Relaxed structures from a DFT study of the gas-phase ligand exchange MoO2Cl2 + Al(N(CH3)2)3 → MoO2(N(CH3)2)Cl + Al(N(CH3)2)2Cl

They can include metastable forms and fragments. Learned potentials proposed many of the starting structures.

A free molecule (2 C, 1 Cl, 6 H, 1 Mo, 1 N and 2 O atoms, singlet), relaxed in ωB97X-D3(BJ):
13
pbc="F F F"
Mo 1.035 0.954 1.056
C -0.349 0.298 -1.466
H -1.436 0.425 -1.604
H 0.149 1.244 -1.715
H 0.006 -0.483 -2.161
N -0.061 -0.085 -0.089
C -0.627 -1.367 0.311
H -0.276 -2.167 -0.364
H -0.329 -1.617 1.338
H -1.729 -1.326 0.265
Cl -0.317 2.395 2.192
O 2.126 1.806 0.114
O 1.807 -0.077 2.124

The products' complex (1 Al, 6 C, 2 Cl, 18 H, 1 Mo, 3 N and 2 O atoms, singlet), relaxed in ωB97X-D3(BJ):
33
pbc="F F F"
Mo -1.267 0.647 -1.265
Cl 0.088 1.064 2.555
Cl -3.407 1.48 -1.679
O -1.005 -0.207 -2.663
O -1.835 -0.201 0.229
Al -0.379 -0.543 1.221
C 1.802 0.663 -0.387
H 2.637 0.151 0.122
H 2.127 0.905 -1.414
H 1.602 1.593 0.158
N 0.612 -0.19 -0.397
C 0.937 -1.482 -1.034
H 1.271 -1.333 -2.074
H 0.055 -2.136 -1.054
H 1.729 -1.999 -0.468
C -0.676 3.251 -0.203
H -1.376 4.05 -0.501
H -1.099 2.717 0.66
H 0.284 3.696 0.103
N -0.489 2.348 -1.331
C 0.146 2.935 -2.499
H 0.263 2.183 -3.29
H 1.136 3.339 -2.229
H -0.482 3.758 -2.881
C -1.033 -3.295 1.36
H -1.708 -3.768 2.101
H -1.661 -2.974 0.513
H -0.347 -4.087 0.993
N -0.32 -2.17 1.929
C 0.44 -2.525 3.108
H -0.207 -2.952 3.9
H 1.224 -3.279 2.887
H 0.937 -1.639 3.532

The reactants' complex (1 Al, 6 C, 2 Cl, 18 H, 1 Mo, 3 N and 2 O atoms, singlet), relaxed in ωB97X-D3(BJ):
33
pbc="F F F"
Mo -0.455 0.911 -2.675
Cl 0.216 3.102 -3.009
Cl -2.08 1.255 -4.226
O 0.709 -0.024 -3.37
O -1.393 -0.111 -1.59
Al -0.352 -0.398 -0.077
C -2.702 0.438 1.347
H -3.381 -0.161 1.985
H -2.759 1.485 1.717
H -3.112 0.421 0.326
N -1.352 -0.078 1.368
C -0.777 -0.073 2.696
H -0.744 0.947 3.136
H 0.257 -0.457 2.678
H -1.35 -0.707 3.401
C 1.729 -2.224 -0.985
H 1.503 -3.197 -1.465
H 1.832 -1.491 -1.797
H 2.718 -2.328 -0.494
N 0.693 -1.842 -0.048
C 0.468 -2.882 0.941
H -0.364 -2.613 1.609
H 1.366 -3.057 1.568
H 0.212 -3.849 0.464
C -0.027 2.357 -0.011
H 0.343 3.313 -0.407
H -1.125 2.352 -0.062
H 0.255 2.264 1.049
N 0.536 1.223 -0.776
C 2 1.335 -0.821
H 2.306 2.26 -1.336
H 2.397 1.354 0.207
H 2.434 0.476 -1.345

An intermediate (1 Al, 6 C, 2 Cl, 18 H, 1 Mo, 3 N and 2 O atoms, singlet), relaxed in ωB97X-D3(BJ):
33
pbc="F F F"
Mo 0.097 1.032 -2.95
Cl -1.902 -0.248 -1.793
Cl -1.63 1.809 -4.227
O 1.195 2.259 -3.22
O 0.781 -0.325 -3.609
Al -0.502 -0.413 -0.059
C -2.588 0.83 1.52
H -3.224 0.37 2.302
H -2.497 1.908 1.775
H -3.136 0.759 0.568
N -1.301 0.18 1.427
C -0.565 0.24 2.673
H -0.383 1.285 3.003
H 0.417 -0.252 2.575
H -1.103 -0.266 3.5
C 1.333 -2.462 -0.946
H 0.967 -3.439 -1.32
H 1.409 -1.801 -1.822
H 2.359 -2.629 -0.558
N 0.454 -1.911 0.063
C 0.252 -2.838 1.162
H -0.474 -2.437 1.884
H 1.196 -3.042 1.707
H -0.136 -3.814 0.808
C -0.031 2.33 -0.44
H 0.505 3.174 -0.901
H -1.1 2.388 -0.698
H 0.04 2.401 0.655
N 0.537 1.038 -0.903
C 1.983 0.982 -0.606
H 2.501 1.847 -1.049
H 2.134 0.986 0.486
H 2.412 0.058 -1.009
